Relaxed structures: R-3m CdCN2(01-12) on P42/mnm TiO2(101)

4 cells of CdCN2(01-12) on 3 of TiO2(101), with [01-1-1] along [10-1]; the film is strained by +3.5% and −2.6% in the plane and −1.3% along its normal. The learned potential PET-MAD placed the film on the substrate, for up to three pairs of terminations. DFT then relaxed up to 6 Å on each side of the interface, with the rest of the substrate held and the rest of the film rigid, and the same atoms of each slab alone.

The interface (28 C, 28 Cd, 56 N, 96 O and 48 Ti atoms), relaxed in r2SCAN+rVV10:
256
Lattice="0 5.4581 0 -13.7624 0 0 0 0 51.2" pbc="T T F"
O -12.801 1.795 6.667
O -8.214 1.795 6.667
O -3.626 1.795 6.667
O -12.432 4.523 6.668
O -7.845 4.523 6.668
O -3.257 4.523 6.668
Ti -13.534 0.342 7.472
Ti -8.947 0.342 7.472
Ti -4.359 0.342 7.472
Ti -11.697 3.07 7.472
Ti -7.109 3.07 7.472
Ti -2.522 3.07 7.472
O -10.566 1.435 8.112
O -5.978 1.435 8.112
O -1.391 1.435 8.112
O -10.079 4.165 8.113
O -5.492 4.165 8.113
O -0.904 4.165 8.113
O -12.839 0.213 9.144
O -8.252 0.213 9.144
O -3.664 0.213 9.144
O -12.393 2.943 9.145
O -7.805 2.943 9.145
O -3.218 2.943 9.145
Ti -11.362 1.361 9.824
Ti -6.774 1.361 9.824
Ti -2.187 1.361 9.824
Ti -9.282 4.089 9.822
Ti -4.694 4.089 9.822
Ti -0.107 4.089 9.822
O -10.088 2.569 10.614
O -5.501 2.569 10.614
O -0.913 2.569 10.614
O -10.556 5.298 10.614
O -5.969 5.298 10.614
O -1.381 5.298 10.614
O -12.358 1.347 11.582
O -7.771 1.347 11.582
O -3.183 1.347 11.582
O -12.872 4.076 11.584
O -8.284 4.076 11.584
O -3.697 4.076 11.584
Ti -9.175 2.554 12.35
Ti -4.588 2.554 12.35
Ti 0 2.554 12.35
Ti -11.469 5.283 12.35
Ti -6.881 5.283 12.35
Ti -2.294 5.283 12.35
O -10.073 0.998 13.107
O -5.485 0.998 13.107
O -0.898 0.998 13.107
O -10.571 3.727 13.107
O -5.983 3.727 13.107
O -1.396 3.727 13.107
O -12.864 2.507 14.08
O -8.277 2.507 14.08
O -3.689 2.507 14.08
O -12.367 5.237 14.08
O -7.779 5.237 14.08
O -3.192 5.237 14.08
Ti -9.175 0.952 14.836
Ti -4.588 0.952 14.836
Ti 0 0.952 14.836
Ti -11.469 3.681 14.836
Ti -6.881 3.681 14.836
Ti -2.294 3.681 14.836
O -10.571 2.125 15.592
O -5.983 2.125 15.592
O -1.396 2.125 15.592
O -10.073 4.854 15.592
O -5.485 4.854 15.592
O -0.898 4.854 15.592
O -12.864 0.905 16.565
O -8.277 0.905 16.565
O -3.689 0.905 16.565
O -12.367 3.634 16.565
O -7.779 3.634 16.565
O -3.192 3.634 16.565
Ti -11.469 2.078 17.322
Ti -6.881 2.078 17.322
Ti -2.294 2.078 17.322
Ti -9.175 4.807 17.322
Ti -4.588 4.807 17.322
Ti 0 4.807 17.322
O -10.571 0.522 18.078
O -5.983 0.522 18.078
O -1.396 0.522 18.078
O -10.073 3.251 18.078
O -5.485 3.251 18.078
O -0.898 3.251 18.078
O -12.367 2.032 19.051
O -7.779 2.032 19.051
O -3.192 2.032 19.051
O -12.864 4.761 19.051
O -8.277 4.761 19.051
O -3.689 4.761 19.051
Ti -11.469 0.476 19.807
Ti -6.881 0.476 19.807
Ti -2.294 0.476 19.807
Ti -9.175 3.205 19.807
Ti -4.588 3.205 19.807
Ti 0 3.205 19.807
O -10.047 1.67 20.589
O -5.466 1.672 20.576
O -0.875 1.671 20.578
O -10.561 4.386 20.57
O -5.989 4.383 20.565
O -1.381 4.387 20.556
O -12.342 0.438 21.54
O -7.768 0.445 21.548
O -3.167 0.438 21.529
O -12.828 3.182 21.527
O -3.645 3.18 21.515
O -8.252 3.181 21.552
Ti -13.659 1.675 22.3
Ti -9.098 1.687 22.346
Ti -4.518 1.705 22.297
Ti -11.488 4.313 22.323
Ti -6.945 4.345 22.337
Ti -2.316 4.336 22.292
O -5.465 0.07 22.921
O -10.051 0.045 22.989
O -0.878 0.063 22.951
O -10.538 2.787 23.076
O -5.912 2.827 23.068
O -1.327 2.808 23.073
O -12.827 1.538 24.014
O -3.599 1.57 23.979
O -12.36 4.325 24.035
O -3.137 4.333 24.008
O -8.198 1.569 24.055
O -7.75 4.334 24.08
Ti -4.663 5.349 24.516
Ti -9.322 5.329 24.631
Ti -0.113 5.361 24.566
Ti -2.139 2.606 24.807
Ti -11.352 2.6 24.886
Ti -6.693 2.582 24.857
O -10.396 1.228 25.423
O -5.684 1.234 25.374
O -1.279 1.199 25.454
O -5.46 4.033 25.499
O -0.945 4.013 25.517
O -10.165 4.005 25.567
N -12.57 2.554 26.668
N -7.254 2.589 26.944
N -3.134 2.864 26.904
C -12.947 1.56 27.26
C -3.228 1.756 27.413
C -6.996 1.535 27.522
Cd -1.496 4.751 27.485
Cd -4.944 4.438 27.567
Cd -11.639 4.331 27.709
N -13.303 0.524 27.844
Cd -8.401 4.246 27.843
N -3.303 0.623 27.909
N -6.736 0.468 28.066
C -10.008 1.566 28.146
N -9.985 0.318 28.192
N -10.045 2.757 28.228
N -4.853 4.121 29.822
N -1.473 4.211 29.765
N -11.924 4.169 30.118
C -1.465 3.065 30.228
N -8.205 4.153 30.22
Cd -13.498 0.343 30.334
Cd -3.171 0.31 30.332
C -4.859 2.987 30.302
Cd -6.597 0.299 30.408
Cd -10.064 0.182 30.48
C -11.869 3.002 30.484
C -8.258 2.977 30.549
N -1.458 1.934 30.707
N -11.802 1.829 30.849
N -4.867 1.863 30.794
N -8.319 1.794 30.875
N -13.494 0.053 32.731
N -10.054 0.053 32.731
N -6.613 0.053 32.731
N -3.172 0.053 32.731
Cd -11.773 1.633 33.175
Cd -8.332 1.633 33.175
Cd -4.892 1.633 33.175
Cd -1.451 1.633 33.175
C -13.494 4.362 33.175
C -10.053 4.362 33.175
C -6.613 4.362 33.175
C -3.172 4.362 33.175
N -13.494 3.213 33.619
N -10.053 3.213 33.619
N -6.612 3.213 33.619
N -3.172 3.213 33.619
N -11.774 1.278 35.515
N -8.333 1.278 35.515
N -4.893 1.278 35.515
N -1.452 1.278 35.515
C -11.774 0.13 35.959
C -8.333 0.13 35.959
C -4.893 0.13 35.959
C -1.452 0.13 35.959
Cd -13.493 2.859 35.959
Cd -10.053 2.859 35.959
Cd -6.612 2.859 35.959
Cd -3.172 2.859 35.959
N -11.773 4.439 36.403
N -8.333 4.439 36.403
N -4.892 4.439 36.403
N -1.451 4.439 36.403
N -13.494 2.504 38.299
N -10.054 2.504 38.299
N -6.613 2.504 38.299
N -3.172 2.504 38.299
C -13.494 1.355 38.744
C -10.053 1.355 38.744
C -6.613 1.355 38.744
C -3.172 1.355 38.744
Cd -11.773 4.084 38.743
Cd -8.332 4.084 38.743
Cd -4.892 4.084 38.743
Cd -1.451 4.084 38.743
N -13.494 0.206 39.188
N -10.053 0.206 39.188
N -6.612 0.206 39.188
N -3.172 0.206 39.188
N -11.773 3.871 41.113
N -8.332 3.871 41.113
N -4.891 3.871 41.113
N -1.451 3.871 41.113
C -11.773 2.697 41.47
C -8.333 2.697 41.47
C -4.892 2.697 41.47
C -1.452 2.697 41.47
Cd -13.495 5.418 41.549
Cd -10.054 5.418 41.549
Cd -6.613 5.418 41.549
Cd -3.173 5.418 41.549
N -11.774 1.525 41.823
N -8.333 1.525 41.823
N -4.893 1.525 41.823
N -1.452 1.525 41.823
N -13.492 5.331 43.999
N -10.052 5.331 43.999
N -6.611 5.331 43.999
N -3.17 5.331 43.999
Cd -11.77 1.452 44.192
Cd -8.33 1.452 44.192
Cd -4.889 1.452 44.192
Cd -1.448 1.452 44.192
C -13.491 4.12 44.279
C -10.051 4.12 44.279
C -6.61 4.12 44.279
C -3.169 4.12 44.279
N -13.491 2.928 44.525
N -10.051 2.928 44.525
N -6.61 2.928 44.525
N -3.169 2.928 44.525

The strained slab of R-3m CdCN2(01-12) alone (28 C, 28 Cd and 56 N atoms), relaxed in r2SCAN+rVV10:
112
Lattice="0 5.4581 0 -13.7624 0 0 0 0 30.24" pbc="T T F"
N -13.501 2.806 6.543
N -10.06 2.806 6.543
N -6.62 2.806 6.542
N -3.179 2.805 6.545
C -13.502 1.617 6.805
C -10.061 1.617 6.805
C -6.621 1.617 6.805
C -3.18 1.616 6.805
Cd -11.781 4.28 6.901
Cd -8.341 4.281 6.901
Cd -4.9 4.28 6.901
Cd -1.459 4.28 6.901
N -13.502 0.408 7.101
N -10.061 0.408 7.1
N -6.621 0.409 7.101
N -3.18 0.407 7.1
N -11.783 4.193 9.236
N -8.342 4.193 9.236
N -4.902 4.193 9.236
N -1.461 4.193 9.236
Cd -13.503 0.3 9.543
Cd -10.062 0.3 9.543
Cd -6.622 0.301 9.543
Cd -3.181 0.3 9.543
C -11.783 3.022 9.601
C -8.342 3.022 9.601
C -4.901 3.022 9.601
C -1.461 3.022 9.601
N -11.783 1.849 9.963
N -8.342 1.849 9.963
N -4.901 1.849 9.963
N -1.461 1.848 9.963
N -13.504 0.064 11.892
N -10.063 0.064 11.892
N -6.622 0.064 11.892
N -3.182 0.064 11.892
Cd -11.783 1.644 12.336
Cd -8.342 1.644 12.336
Cd -4.901 1.644 12.336
Cd -1.461 1.644 12.336
C -13.504 4.373 12.336
C -10.063 4.373 12.336
C -6.622 4.373 12.336
C -3.182 4.373 12.336
N -13.503 3.224 12.78
N -10.062 3.224 12.78
N -6.622 3.224 12.78
N -3.181 3.224 12.78
N -11.783 1.289 14.676
N -8.343 1.289 14.676
N -4.902 1.289 14.676
N -1.462 1.289 14.676
C -11.783 0.14 15.12
C -8.343 0.14 15.12
C -4.902 0.14 15.12
C -1.461 0.14 15.12
Cd -13.503 2.869 15.12
Cd -10.062 2.869 15.12
Cd -6.622 2.869 15.12
Cd -3.181 2.869 15.12
N -11.783 4.449 15.564
N -8.342 4.449 15.564
N -4.902 4.449 15.564
N -1.461 4.449 15.564
N -13.504 2.514 17.46
N -10.063 2.514 17.46
N -6.622 2.514 17.46
N -3.182 2.514 17.46
C -13.504 1.365 17.905
C -10.063 1.365 17.905
C -6.622 1.365 17.905
C -3.182 1.365 17.905
Cd -11.783 4.095 17.905
Cd -8.342 4.095 17.905
Cd -4.901 4.095 17.905
Cd -1.461 4.095 17.905
N -13.503 0.216 18.349
N -10.062 0.216 18.349
N -6.622 0.216 18.349
N -3.181 0.216 18.349
N -11.782 3.882 20.274
N -8.341 3.882 20.274
N -4.901 3.882 20.274
N -1.46 3.882 20.274
C -11.783 2.707 20.632
C -8.342 2.707 20.632
C -4.902 2.707 20.632
C -1.461 2.707 20.632
Cd -13.504 5.429 20.71
Cd -10.063 5.429 20.71
Cd -6.623 5.429 20.71
Cd -3.182 5.429 20.71
N -11.783 1.535 20.984
N -8.343 1.535 20.984
N -4.902 1.535 20.984
N -1.461 1.535 20.984
N -13.502 5.341 23.16
N -10.061 5.341 23.16
N -6.62 5.341 23.16
N -3.18 5.341 23.16
Cd -11.78 1.462 23.353
Cd -8.339 1.462 23.353
Cd -4.899 1.462 23.353
Cd -1.458 1.462 23.353
C -13.501 4.13 23.441
C -10.06 4.13 23.441
C -6.62 4.13 23.441
C -3.179 4.13 23.441
N -13.501 2.939 23.686
N -10.06 2.939 23.686
N -6.619 2.939 23.686
N -3.179 2.939 23.686
